Relaxed point defects in TiZn3 (Pm-3m)

Each is one defect in a periodic cell, named by the atoms that it adds and removes. Nearby atoms may have rearranged, and its site needn't be the most stable one. Unless it was free, the lattice is the bulk crystal's, which may come from another functional.

One interstitial H atom (HTi2Zn6), relaxed in r2SCAN with the lattice free:
9
Lattice="-3.8231 -3.9416 0 3.8231 0 3.9507 -3.8231 3.9416 0" pbc="T T T"
Zn -1.913 -0.118 1.792
Zn -3.825 1.853 1.915
Zn -0.002 1.853 1.915
Zn -1.913 3.824 2.005
H -1.913 -0.118 3.621
Ti -3.763 -0.118 3.894
Ti -0.064 -0.118 3.894
Zn 1.91 1.76 3.922
Zn -1.913 1.946 3.922
